Relaxed structures from a DFT study of the intrinsic stacking fault on (111) in a random zinc-blende Ga0.5Al0.5As alloy

They can include metastable forms and reference structures, such as a clean host or a free molecule. Learned potentials proposed many of the starting structures, and made any amorphous part.

The alloy (36 Al, 72 As and 36 Ga atoms), relaxed in r2SCAN:
144
Lattice="12.0386 -6.9505 0 0 13.9009 0 2.0064 1.1584 19.6893" pbc="T T T"
Ga 8.022 -2.315 0.401
Al 12.04 -2.315 0.398
Al 2.011 1.159 0.397
Ga 6.018 1.157 0.399
Al 10.034 1.161 0.401
Ga 4.016 4.635 0.399
Ga 8.023 4.638 0.403
Ga 12.042 4.635 0.401
Al 2.006 8.107 0.4
Ga 6.022 8.105 0.404
Al 10.033 8.11 0.407
Al 4.017 11.588 0.399
As 8.027 -2.317 2.859
As 12.038 -2.317 2.856
As 2.006 1.16 2.855
As 6.02 1.161 2.858
As 10.032 1.159 2.858
As 4.012 4.631 2.857
As 8.026 4.634 2.86
As 12.037 4.632 2.86
As 2.005 8.108 2.857
As 6.018 8.11 2.86
As 10.032 8.111 2.861
As 4.011 11.58 2.856
Ga 12.041 -4.631 3.687
Ga 6.015 -1.157 3.677
Al 10.034 -1.156 3.684
Ga 4.011 2.316 3.682
Al 8.027 2.318 3.683
Al 12.039 2.312 3.684
Ga 2.007 5.788 3.684
Ga 6.017 5.789 3.679
Al 10.032 5.798 3.683
Al 4.009 9.262 3.686
Al 8.026 9.266 3.683
Ga 2.007 12.746 3.681
As 6.02 -1.157 6.147
As 10.031 -1.156 6.15
As 4.014 2.316 6.149
As 8.03 2.317 6.15
As 6.02 5.79 6.148
As 4.013 9.264 6.149
As 8.024 9.268 6.148
As 2.004 12.745 6.149
As 12.036 -4.633 6.153
As 12.039 2.318 6.15
As 2.008 5.789 6.152
As 10.031 5.793 6.15
Al 8.026 -2.317 6.973
Ga 12.037 -2.316 6.979
Al 2.006 1.163 6.972
Al 6.023 1.161 6.971
Ga 10.035 1.159 6.984
Ga 4.016 4.63 6.974
Ga 8.027 4.633 6.981
Al 12.036 4.636 6.977
Ga 2.004 8.104 6.979
Al 6.021 8.106 6.976
Ga 10.029 8.11 6.981
Al 4.012 11.585 6.969
As 8.02 -2.318 9.44
As 12.034 -2.316 9.446
As 2.008 1.162 9.441
As 6.019 1.157 9.44
As 10.031 1.156 9.449
As 4.016 4.63 9.442
As 8.027 4.631 9.447
As 12.043 4.639 9.442
As 2.007 8.109 9.445
As 6.024 8.104 9.441
As 10.031 8.111 9.448
As 4.012 11.587 9.438
Ga 12.039 -4.632 10.266
Ga 6.018 -1.158 10.269
Al 10.022 -1.164 10.261
Ga 4.016 2.314 10.268
Ga 8.022 2.314 10.265
Al 12.036 2.322 10.258
Al 2.008 5.788 10.255
Al 6.02 5.789 10.26
Ga 10.033 5.791 10.263
Al 4.021 9.269 10.255
Ga 8.025 9.27 10.27
Al 2.011 12.749 10.264
As 12.04 -4.63 12.723
As 6.019 -1.16 12.723
As 10.034 -1.155 12.718
As 4.011 2.317 12.724
As 8.027 2.316 12.721
As 12.041 2.318 12.718
As 2.005 5.794 12.715
As 6.02 5.789 12.717
As 10.033 5.791 12.722
As 4.013 9.266 12.714
As 8.024 9.264 12.725
As 2.009 12.744 12.72
Ga 10.028 -3.472 13.535
Ga 4.018 0 13.54
Ga 8.023 -0.001 13.538
Al 12.04 0.004 13.539
Al 2.008 3.482 13.54
Ga 6.019 3.471 13.537
Al 10.033 3.473 13.537
Ga 4.014 6.949 13.539
Al 8.024 6.944 13.539
Al 12.04 6.952 13.536
Al 2.011 10.426 13.539
Ga 6.017 10.425 13.539
As 10.031 -3.477 15.996
As 4.012 0 15.996
As 8.025 -0.001 15.995
As 12.035 0.001 15.995
As 2.003 3.474 15.998
As 6.017 3.473 15.994
As 10.032 3.476 15.996
As 4.011 6.949 15.995
As 8.024 6.948 15.995
As 12.037 6.95 15.994
As 2.003 10.426 15.995
As 6.019 10.422 15.998
Al 8.026 -2.318 16.811
Al 12.036 -2.313 16.817
Al 2.005 1.157 16.815
Ga 6.021 1.158 16.81
Ga 10.027 1.161 16.815
Ga 4.013 4.634 16.812
Ga 8.023 4.628 16.817
Al 12.038 4.636 16.819
Ga 2.004 8.108 16.813
Al 6.019 8.104 16.813
Al 10.029 8.105 16.814
Ga 4.012 11.583 16.812
As 8.026 -2.318 19.269
As 12.04 -2.317 19.273
As 2.008 1.162 19.271
As 6.022 1.159 19.269
As 10.034 1.162 19.272
As 4.014 4.634 19.271
As 8.028 4.633 19.274
As 12.038 4.636 19.274
As 2.008 8.11 19.272
As 6.02 8.111 19.27
As 10.035 8.112 19.272
As 4.018 11.584 19.272

The alloy (36 Al, 72 As and 36 Ga atoms), relaxed in r2SCAN:
144
Lattice="12.0386 -6.9505 0 0 13.9009 0 -2.0064 1.1584 19.6892" pbc="T T T"
Al 10.031 -5.791 0.407
Al 4.015 -2.313 0.401
Ga 8.019 -2.316 0.401
Al 2.009 1.159 0.397
Ga 6.015 1.157 0.398
Al 10.032 1.161 0.402
Al -0.001 4.636 0.398
Ga 4.013 4.634 0.4
Ga 8.021 4.638 0.404
Al 2.004 8.108 0.401
Ga 6.019 8.104 0.404
Ga 0.001 11.586 0.4
As 10.032 -5.788 2.86
As 8.027 -2.316 2.859
As 2.009 1.161 2.855
As 6.02 1.159 2.857
As 10.033 1.159 2.858
As 0 4.635 2.856
As 4.014 4.63 2.857
As 8.026 4.633 2.86
As 2.006 8.108 2.857
As 6.02 8.11 2.86
As 0 11.582 2.859
As 4.014 11.581 2.857
Al 8.024 -4.632 3.684
Ga 2.009 -1.156 3.68
Ga 6.018 -1.156 3.681
Al 10.032 -1.157 3.684
Ga 0.005 2.32 3.685
Ga 4.015 2.315 3.684
Al 8.025 2.315 3.683
Ga 2.009 5.786 3.684
Ga 6.016 5.792 3.68
Al 10.034 5.798 3.682
Al 0.001 9.264 3.684
Al 4.012 9.263 3.685
As 2.006 -1.159 6.148
As 6.019 -1.156 6.15
As 8.027 2.318 6.149
As 10.031 5.796 6.147
As 0 9.265 6.149
As 4.012 9.264 6.149
As 8.021 -4.63 6.151
As 10.032 -1.16 6.15
As 0 2.317 6.151
As 4.018 2.316 6.15
As 2.008 5.788 6.15
As 6.019 5.793 6.15
Al 10.028 -5.786 6.975
Ga 8.024 -2.314 6.982
Al 2.009 1.159 6.969
Ga 6.023 1.159 6.979
Ga 10.03 1.154 6.981
Ga 0.001 4.631 6.977
Ga 4.016 4.631 6.975
Al 8.026 4.635 6.976
Al 2.008 8.105 6.976
Ga 6.018 8.109 6.982
Al -0.002 11.585 6.972
Al 4.013 11.581 6.971
As 10.033 -5.788 9.443
As 8.02 -2.315 9.447
As 2.006 1.157 9.438
As 6.018 1.156 9.446
As 10.033 1.16 9.447
As 0.003 4.63 9.444
As 4.014 4.631 9.444
As 8.029 4.639 9.442
As 2.01 8.104 9.441
As 6.018 8.11 9.448
As -0.001 11.587 9.439
As 4.008 11.583 9.438
Ga 8.025 -4.632 10.266
Ga 2.006 -1.158 10.268
Al 6.008 -1.163 10.261
Al 10.033 -1.162 10.256
Ga 0.004 2.314 10.268
Ga 4.01 2.314 10.264
Al 8.022 2.322 10.258
Al 2.008 5.789 10.26
Ga 6.018 5.791 10.264
Al 10.035 5.799 10.264
Al 0.008 9.269 10.256
Ga 4.011 9.27 10.269
As 8.026 -4.63 12.723
As 6.02 -1.155 12.719
As 10.03 -1.157 12.715
As -0.002 2.317 12.724
As 4.014 2.316 12.721
As 8.026 2.319 12.718
As 2.006 5.789 12.717
As 6.019 5.791 12.722
As 10.033 5.793 12.72
As -0.001 9.266 12.715
As 4.01 9.265 12.725
As 2.006 12.741 12.722
Ga 6.014 -3.472 13.535
Al 10.033 -3.468 13.54
Ga 0.005 0 13.539
Ga 4.01 0 13.539
Al 8.026 0.005 13.539
Ga 2.006 3.471 13.537
Al 6.02 3.473 13.538
Al 10.036 3.475 13.539
Ga 0.001 6.948 13.539
Al 4.01 6.944 13.539
Al 8.026 6.952 13.536
Ga 2.004 10.425 13.539
As 6.021 -3.477 15.996
As 10.032 -3.477 15.998
As 0.002 0 15.996
As 4.015 -0.001 15.996
As 8.025 0.001 15.995
As 2.007 3.473 15.994
As 6.023 3.476 15.997
As 10.032 3.476 15.995
As 0.002 6.949 15.995
As 4.015 6.948 15.994
As 8.027 6.95 15.994
As 2.01 10.422 15.998
Al 10.034 -5.794 16.815
Al 4.015 -2.318 16.811
Al 8.026 -2.314 16.816
Ga 2.011 1.158 16.81
Ga 6.016 1.161 16.815
Ga 10.033 1.158 16.813
Ga 0.002 4.634 16.812
Ga 4.012 4.628 16.816
Al 8.027 4.636 16.819
Al 2.009 8.104 16.813
Al 6.019 8.105 16.813
Ga 0.002 11.583 16.812
As 10.031 -5.788 19.271
As 8.024 -2.317 19.273
As 2.005 1.159 19.269
As 6.018 1.162 19.273
As 10.03 1.16 19.272
As -0.002 4.634 19.271
As 4.012 4.633 19.273
As 8.022 4.636 19.274
As 2.004 8.111 19.27
As 6.02 8.111 19.271
As 0.003 11.584 19.272
As 4.01 11.582 19.27

The alloy (36 Al, 72 As and 36 Ga atoms), relaxed in r2SCAN:
144
Lattice="12.0386 -6.9505 0 0 13.9009 0 0 -2.3168 19.6891" pbc="T T T"
Al 10.032 -5.793 0.407
Al 4.016 -2.315 0.401
Ga 8.021 -2.317 0.4
Al 2.01 1.157 0.396
Ga 6.017 1.155 0.399
Al 10.033 1.159 0.403
Al 0.001 4.634 0.398
Ga 4.014 4.633 0.4
Ga 8.022 4.636 0.403
Al 2.005 8.105 0.4
Ga 6.02 8.102 0.404
Ga 0.002 11.584 0.401
As 10.034 -5.788 2.86
As 4.012 -2.318 2.857
As 8.026 -2.315 2.859
As 2.007 1.161 2.855
As 6.019 1.16 2.857
As 10.031 1.16 2.859
As -0.001 4.635 2.856
As 4.013 4.63 2.857
As 8.027 4.634 2.86
As 2.005 8.11 2.856
As 6.02 8.111 2.86
As -0.001 11.585 2.86
Al 8.028 -4.631 3.682
Ga 2.008 -1.152 3.682
Ga 6.018 -1.155 3.681
Al 10.032 -1.158 3.685
Ga 0.005 2.319 3.687
Ga 4.012 2.312 3.683
Al 8.022 2.318 3.684
Ga 2.007 5.788 3.682
Ga 6.019 5.79 3.677
Al 10.032 5.8 3.683
Al 0.001 9.266 3.684
Al 4.011 9.264 3.684
As 8.025 -4.63 6.149
As 2.005 -1.159 6.149
As 4.015 2.312 6.149
As 12.036 2.32 6.149
As 2.008 5.79 6.15
As 6.018 5.792 6.148
As 10.028 5.794 6.15
As 4.014 9.265 6.148
As 6.023 -1.158 6.15
As 10.032 -1.156 6.151
As 0.001 2.314 6.153
As 8.024 2.319 6.151
Ga 10.03 -5.791 6.981
Al 4.015 -2.316 6.97
Ga 8.028 -2.315 6.981
Ga 12.037 -2.32 6.976
Ga 2.009 1.155 6.975
Ga 6.022 1.156 6.979
Al 10.03 1.161 6.979
Al 4.016 4.629 6.971
Ga 8.022 4.636 6.981
Al 12.035 4.64 6.976
Al 2.005 8.11 6.972
Al 6.021 8.108 6.974
As 10.028 -5.791 9.447
As 4.013 -2.319 9.439
As 8.024 -2.32 9.447
As 2.009 1.154 9.442
As 6.021 1.155 9.446
As 10.036 1.163 9.444
As 0.001 4.634 9.443
As 4.017 4.629 9.438
As 8.024 4.635 9.448
As 2.005 8.11 9.44
As 6.015 8.106 9.44
As 0.001 11.587 9.442
Al 8.016 -4.639 10.261
Ga 2.01 -1.161 10.269
Ga 6.016 -1.162 10.265
Al 10.03 -1.154 10.258
Al 0.002 2.313 10.255
Al 4.014 2.314 10.259
Ga 8.025 2.316 10.264
Al 2.014 5.792 10.256
Ga 6.018 5.794 10.27
Ga 10.032 5.793 10.266
Al 0.004 9.274 10.265
Ga 4.012 9.267 10.268
As 8.027 -4.631 12.718
As 12.037 -4.633 12.715
As 2.005 -1.159 12.724
As 6.02 -1.16 12.721
As 10.034 -1.158 12.717
As 4.013 2.313 12.716
As 8.026 2.315 12.722
As 2.006 5.79 12.714
As 6.017 5.788 12.726
As 10.033 5.794 12.723
As 0.002 9.267 12.72
As 4.013 9.265 12.722
Ga 6.017 -3.476 13.539
Al 10.033 -3.471 13.539
Al 0.001 0.006 13.54
Ga 4.012 -0.004 13.537
Al 8.027 -0.002 13.537
Ga 2.007 3.473 13.539
Al 6.017 3.468 13.539
Al 10.033 3.476 13.536
Al 0.005 6.95 13.539
Ga 4.01 6.95 13.538
Ga 8.021 6.953 13.535
Ga 2.011 10.425 13.54
As 12.037 -6.949 15.997
As 6.02 -3.474 15.996
As 10.03 -3.472 15.995
As 4.012 0.001 15.994
As 8.027 0.004 15.996
As 12.036 0.003 15.995
As 2.006 3.477 15.995
As 6.02 3.475 15.995
As 10.032 3.478 15.994
As 4.014 6.95 15.997
As 8.026 6.952 15.996
As 2.007 10.428 15.996
Al 10.031 -5.787 16.816
Ga 4.016 -2.315 16.811
Ga 8.022 -2.312 16.815
Ga 2.008 1.161 16.812
Ga 6.017 1.155 16.817
Al 10.033 1.163 16.82
Ga -0.001 4.635 16.813
Al 4.014 4.631 16.813
Al 8.024 4.632 16.813
Ga 2.007 8.109 16.812
Al 6.02 8.109 16.811
Al 0 11.585 16.815
As 10.033 -5.795 19.273
As 4.014 -2.319 19.269
As 8.026 -2.316 19.272
As 2.006 1.156 19.271
As 6.019 1.155 19.273
As 10.03 1.158 19.274
As -0.001 4.632 19.272
As 4.012 4.633 19.269
As 8.027 4.634 19.271
As 2.011 8.107 19.272
As 6.017 8.105 19.27
As 0.001 11.585 19.271

The alloy (36 Al, 72 As and 36 Ga atoms), relaxed in r2SCAN:
144
Lattice="12.0386 -6.9505 0 0 13.9009 0 -2.0064 1.1584 19.6891" pbc="T T T"
Al 10.034 -5.793 0.407
Al 4.017 -2.315 0.404
Ga 8.023 -2.317 0.402
Al 2.01 1.158 0.401
Ga 6.018 1.156 0.401
Al 10.034 1.16 0.403
Al 0.001 4.635 0.399
Ga 4.016 4.634 0.402
Ga 8.023 4.636 0.404
Al 2.006 8.106 0.403
Ga 6.023 8.102 0.408
Ga 0.002 11.584 0.404
As 10.033 -5.789 2.861
As 8.024 -2.317 2.862
As 2.006 1.161 2.86
As 6.015 1.16 2.859
As 10.029 1.16 2.86
As -0.002 4.635 2.857
As 4.011 4.633 2.86
As 8.025 4.633 2.861
As 2.004 8.109 2.86
As 6.018 8.111 2.865
As -0.002 11.583 2.863
As 4.011 11.583 2.861
Al 8.028 -4.635 3.678
Ga 2.006 -1.154 3.679
Ga 6.016 -1.156 3.678
Al 10.03 -1.156 3.677
Ga 0.004 2.322 3.683
Ga 4.01 2.318 3.68
Al 8.02 2.316 3.677
Ga 2.004 5.788 3.68
Ga 6.019 5.79 3.675
Al 10.031 5.798 3.678
Al -0.001 9.264 3.681
Al 4.01 9.264 3.682
As 8.027 -4.633 6.135
As 2.006 -1.159 6.138
As 6.018 -1.16 6.138
As 10.029 -1.16 6.134
As 0.001 2.315 6.138
As 4.013 2.318 6.136
As 8.024 2.318 6.134
As 2.01 5.793 6.137
As 6.019 5.793 6.135
As 10.034 5.789 6.135
As -0.001 9.269 6.137
As 4.017 9.267 6.138
Al 6.023 -3.478 6.965
Ga 10.035 -3.477 6.964
Al 0 -0.001 6.961
Al 4.012 0.002 6.959
Ga 8.024 0.001 6.959
Ga 2.005 3.476 6.956
Ga 6.017 3.478 6.959
Al 10.029 3.473 6.965
Ga -0.002 6.946 6.957
Al 4.016 6.953 6.964
Ga 8.026 6.95 6.96
Al 2.01 10.423 6.962
As 6.021 -3.473 9.43
As 10.035 -3.48 9.429
As 0.003 -0.003 9.427
As 4.014 0.001 9.426
As 8.021 -0.001 9.428
As 2.005 3.478 9.426
As 6.014 3.476 9.427
As 10.033 3.476 9.428
As 0.002 6.95 9.426
As 8.028 6.948 9.429
As 4.011 6.953 9.429
As 2.011 10.428 9.429
Al 10.033 -1.158 10.246
Al 8.024 2.318 10.249
Ga 2.01 -1.155 10.261
Al 6.015 -1.158 10.257
Ga 0.006 2.311 10.256
Ga 4.005 2.317 10.254
Al 2.005 5.792 10.253
Ga 6.017 5.795 10.252
Al 10.037 5.792 10.257
Al 0.005 9.267 10.25
Ga 4.017 9.271 10.263
Ga 8.024 9.264 10.255
As 8.026 -4.631 12.722
As 2.007 -1.16 12.726
As 6.019 -1.155 12.723
As 10.031 -1.155 12.715
As 0 2.314 12.723
As 4.009 2.316 12.721
As 8.026 2.319 12.717
As 2.003 5.789 12.72
As 6.019 5.792 12.72
As 10.036 5.793 12.722
As 0.003 9.264 12.718
As 4.012 9.267 12.728
Ga 6.016 -3.471 13.542
Al 10.034 -3.468 13.537
Ga 0.006 0 13.546
Ga 4.009 0.001 13.546
Al 8.027 0.005 13.539
Ga 2.003 3.471 13.543
Al 6.017 3.474 13.534
Al 10.037 3.474 13.538
Ga 0 6.948 13.547
Al 4.01 6.945 13.538
Al 8.026 6.952 13.535
Ga 2.005 10.426 13.545
As 6.02 -3.475 16.001
As 10.03 -3.476 15.996
As 0 0 16.001
As 4.013 0 16.001
As 8.023 0.003 15.996
As 2.005 3.475 15.999
As 6.02 3.478 15.995
As 10.03 3.477 15.996
As 4.012 6.949 15.995
As 0 6.95 16.002
As 8.025 6.951 15.994
As 2.008 10.424 16.003
Al 10.031 -5.792 16.817
Al 4.015 -2.317 16.816
Al 8.026 -2.312 16.817
Ga 2.009 1.159 16.815
Ga 6.016 1.163 16.817
Ga 10.03 1.159 16.815
Ga 0 4.634 16.815
Ga 4.011 4.629 16.818
Al 8.025 4.637 16.819
Al 2.009 8.104 16.817
Al 6.017 8.105 16.814
Ga -0.001 11.582 16.816
As 10.035 -5.791 19.273
As 8.028 -2.32 19.273
As 2.008 1.157 19.274
As 6.02 1.16 19.274
As 10.033 1.158 19.274
As 0.001 4.632 19.274
As 4.014 4.631 19.274
As 8.026 4.634 19.274
As 2.008 8.11 19.273
As 6.023 8.109 19.272
As 0.006 11.582 19.276
As 4.013 11.58 19.274

The alloy (36 Al, 72 As and 36 Ga atoms), relaxed in r2SCAN:
144
Lattice="12.0386 -6.9505 0 0 13.9009 0 0 -2.3168 19.6892" pbc="T T T"
Al 10.033 -5.791 0.407
Al 4.016 -2.313 0.404
Ga 8.022 -2.315 0.402
Al 2.009 1.16 0.4
Ga 6.017 1.158 0.4
Al 10.032 1.162 0.403
Al 0 4.637 0.398
Ga 4.015 4.635 0.402
Ga 8.022 4.638 0.404
Al 2.005 8.108 0.403
Ga 6.022 8.104 0.407
Ga 0.001 11.586 0.404
As 10.035 -5.792 2.861
As 4.012 -2.321 2.861
As 8.025 -2.319 2.861
As 2.008 1.159 2.859
As 6.016 1.157 2.859
As 10.031 1.158 2.86
As 0 4.632 2.857
As 4.013 4.63 2.861
As 8.026 4.63 2.861
As 2.006 8.107 2.86
As 6.02 8.108 2.864
As 0 11.581 2.863
Al 8.029 -4.637 3.678
Ga 2.007 -1.157 3.679
Ga 6.017 -1.157 3.677
Al 10.032 -1.158 3.677
Ga 0.005 2.319 3.683
Ga 4.011 2.316 3.681
Al 8.022 2.313 3.678
Ga 2.005 5.787 3.68
Ga 6.02 5.788 3.676
Al 10.032 5.796 3.678
Al 0.001 9.261 3.68
Al 4.011 9.262 3.682
As 8.025 -4.633 6.135
As 2.006 -1.159 6.138
As 6.019 -1.158 6.137
As 10.028 -1.157 6.133
As 0 2.314 6.138
As 4.014 2.318 6.137
As 8.024 2.318 6.135
As 12.036 2.321 6.137
As 2.01 5.796 6.137
As 6.018 5.794 6.135
As 10.034 5.789 6.135
As 4.016 9.268 6.138
Al 12.037 -6.954 6.963
Al 6.021 -3.474 6.964
Ga 10.033 -3.473 6.959
Al 4.013 -0.001 6.958
Ga 8.022 0.003 6.963
Ga 12.035 -0.002 6.958
Ga 2.005 3.479 6.954
Ga 6.021 3.478 6.96
Al 10.027 3.474 6.966
Ga 8.027 6.947 6.961
Al 4.016 6.954 6.965
Al 2.008 10.424 6.961
As 6.02 -3.473 9.429
As 10.032 -3.478 9.427
As 0.002 -0.005 9.428
As 4.011 0 9.426
As 8.021 0.001 9.429
As 2.007 3.476 9.424
As 6.015 3.477 9.428
As 10.032 3.474 9.43
As 0.003 6.953 9.427
As 4.017 6.954 9.43
As 8.027 6.951 9.429
As 2.008 10.425 9.428
Al 10.033 -1.158 10.245
Al 0.003 2.315 10.249
Al 2.011 5.792 10.249
Al 8.023 -4.633 10.253
Ga 2.011 -1.164 10.262
Ga 6.012 -1.158 10.259
Al 4.009 2.315 10.252
Ga 8.021 2.32 10.252
Ga 6.024 5.794 10.258
Ga 10.029 5.79 10.259
Al 0.003 9.269 10.256
Ga 4.016 9.272 10.262
As 8.026 -4.631 12.72
As 2.006 -1.162 12.727
As 6.017 -1.16 12.724
As 10.034 -1.156 12.714
As 0.001 2.32 12.717
As 4.01 2.314 12.719
As 8.024 2.316 12.72
As 2.01 5.789 12.718
As 6.019 5.791 12.725
As 10.031 5.795 12.724
As 0.004 9.267 12.721
As 4.014 9.266 12.727
Ga 6.017 -3.476 13.546
Al 10.033 -3.47 13.538
Al 0.001 0.007 13.538
Ga 4.01 -0.004 13.544
Al 8.025 -0.002 13.535
Ga 2.007 3.473 13.547
Al 6.016 3.47 13.538
Al 10.032 3.475 13.535
Al 0.006 6.949 13.538
Ga 4.013 6.95 13.544
Ga 8.021 6.954 13.542
Ga 2.012 10.424 13.547
As 12.037 -6.952 15.997
As 6.02 -3.476 16.001
As 10.03 -3.473 15.995
As 4.012 -0.001 15.999
As 8.027 0.002 15.995
As 12.037 0.001 15.995
As 2.007 3.475 16.002
As 6.019 3.473 15.995
As 10.032 3.475 15.994
As 4.015 6.947 16.003
As 8.027 6.949 16.001
As 2.007 10.425 16.002
Al 10.032 -5.787 16.817
Ga 4.016 -2.316 16.815
Ga 8.023 -2.312 16.817
Ga 12.036 -2.316 16.815
Ga 2.006 1.158 16.816
Ga 6.018 1.154 16.818
Al 10.032 1.161 16.819
Al 4.016 4.628 16.817
Al 8.024 4.629 16.814
Ga 2.006 8.106 16.816
Al 6.021 8.108 16.816
Al -0.001 11.583 16.817
As 10.033 -5.792 19.273
As 4.013 -2.316 19.274
As 8.025 -2.313 19.274
As 2.006 1.16 19.274
As 6.019 1.159 19.275
As 10.03 1.161 19.274
As -0.001 4.636 19.274
As 4.012 4.637 19.273
As 8.028 4.636 19.272
As 2.011 8.11 19.276
As 6.018 8.108 19.274
As 0.001 11.588 19.273

The alloy (36 Al, 72 As and 36 Ga atoms), relaxed in r2SCAN:
144
Lattice="12.0386 -6.9505 0 0 13.9009 0 2.0064 1.1584 19.6891" pbc="T T T"
Ga 8.021 -2.317 0.403
Al 12.037 -2.316 0.399
Al 2.008 1.158 0.401
Ga 6.016 1.156 0.401
Al 10.031 1.16 0.403
Ga 4.014 4.634 0.402
Ga 8.021 4.636 0.404
Ga 12.038 4.633 0.404
Al 2.004 8.105 0.403
Ga 6.021 8.102 0.408
Al 10.031 8.108 0.407
Al 4.015 11.586 0.404
As 8.027 -2.316 2.862
As 12.039 -2.315 2.857
As 2.009 1.161 2.86
As 6.018 1.16 2.859
As 10.033 1.16 2.86
As 4.014 4.633 2.86
As 8.028 4.633 2.861
As 12.04 4.633 2.863
As 2.008 8.11 2.86
As 6.022 8.111 2.864
As 10.037 8.112 2.861
As 4.014 11.583 2.861
Ga 12.045 -4.629 3.683
Ga 6.018 -1.155 3.677
Al 10.033 -1.156 3.678
Ga 4.013 2.318 3.68
Al 8.023 2.316 3.678
Al 12.041 2.313 3.68
Ga 2.007 5.788 3.68
Ga 6.021 5.79 3.676
Al 10.033 5.798 3.678
Al 4.012 9.264 3.682
Al 8.031 9.266 3.678
Ga 2.009 12.747 3.679
As 12.039 -4.635 6.139
As 6.018 -1.159 6.137
As 10.027 -1.16 6.135
As 4.011 2.318 6.136
As 8.024 2.316 6.134
As 12.035 2.319 6.136
As 2.008 5.792 6.137
As 6.019 5.792 6.136
As 10.033 5.787 6.135
As 4.016 9.268 6.138
As 8.025 9.267 6.135
As 2.005 12.743 6.139
Ga 10.033 -3.477 6.962
Al 4.014 0.002 6.959
Ga 8.021 0.001 6.962
Ga 12.034 -0.004 6.957
Ga 2.004 3.476 6.958
Ga 6.018 3.473 6.958
Al 10.026 3.473 6.966
Ga 8.029 6.95 6.96
Al 12.034 6.95 6.961
Al 4.014 6.951 6.962
Al 2.006 10.423 6.961
Al 6.025 10.426 6.965
As 10.035 -3.475 9.429
As 4.014 -0.002 9.426
As 8.025 0 9.429
As 12.037 0 9.426
As 2.007 3.473 9.427
As 6.016 3.477 9.427
As 10.027 3.475 9.429
As 12.041 6.948 9.428
As 4.014 6.952 9.426
As 8.024 6.95 9.428
As 2.009 10.428 9.427
As 6.023 10.429 9.43
Al 2.008 5.793 10.249
Ga 12.038 -4.637 10.256
Ga 6.021 -1.154 10.26
Al 10.031 -1.159 10.251
Ga 4.016 2.312 10.255
Ga 8.016 2.316 10.255
Al 12.038 2.319 10.25
Al 6.016 5.791 10.253
Ga 10.03 5.795 10.255
Al 4.018 9.269 10.254
Ga 8.031 9.269 10.256
Al 2.01 12.744 10.258
As 12.039 -4.63 12.723
As 6.02 -1.159 12.726
As 10.031 -1.155 12.719
As 4.012 2.314 12.723
As 8.022 2.315 12.722
As 12.04 2.319 12.717
As 2.006 5.796 12.717
As 6.017 5.789 12.72
As 10.031 5.792 12.722
As 4.017 9.265 12.721
As 8.026 9.266 12.724
As 2.011 12.744 12.723
Ga 10.028 -3.471 13.54
Ga 4.02 0 13.546
Ga 8.023 0 13.546
Al 12.039 0.005 13.539
Al 2.009 3.482 13.538
Ga 6.016 3.471 13.543
Al 10.031 3.473 13.534
Ga 4.014 6.948 13.547
Al 8.023 6.945 13.539
Al 12.04 6.952 13.535
Al 2.012 10.425 13.54
Ga 6.021 10.426 13.544
As 10.034 -3.475 16
As 4.014 0 16.001
As 8.027 0 16.001
As 12.036 0.002 15.995
As 2.006 3.475 15.997
As 6.018 3.474 15.999
As 10.034 3.478 15.995
As 8.026 6.949 15.995
As 4.013 6.95 16.002
As 12.039 6.951 15.994
As 2.005 10.427 15.997
As 6.022 10.424 16.002
Al 8.028 -2.318 16.816
Al 12.039 -2.312 16.817
Al 2.006 1.158 16.817
Ga 6.022 1.159 16.815
Ga 10.029 1.163 16.817
Ga 4.013 4.634 16.816
Ga 8.025 4.629 16.818
Al 12.038 4.637 16.819
Ga 2.004 8.11 16.815
Al 6.022 8.104 16.817
Al 10.031 8.105 16.814
Ga 4.013 11.582 16.816
As 8.023 -2.321 19.274
As 12.037 -2.32 19.273
As 2.006 1.16 19.273
As 6.018 1.157 19.274
As 10.03 1.16 19.274
As 4.011 4.632 19.274
As 8.024 4.631 19.274
As 12.035 4.634 19.274
As 2.004 8.109 19.274
As 6.017 8.11 19.273
As 10.033 8.109 19.272
As 4.016 11.582 19.276
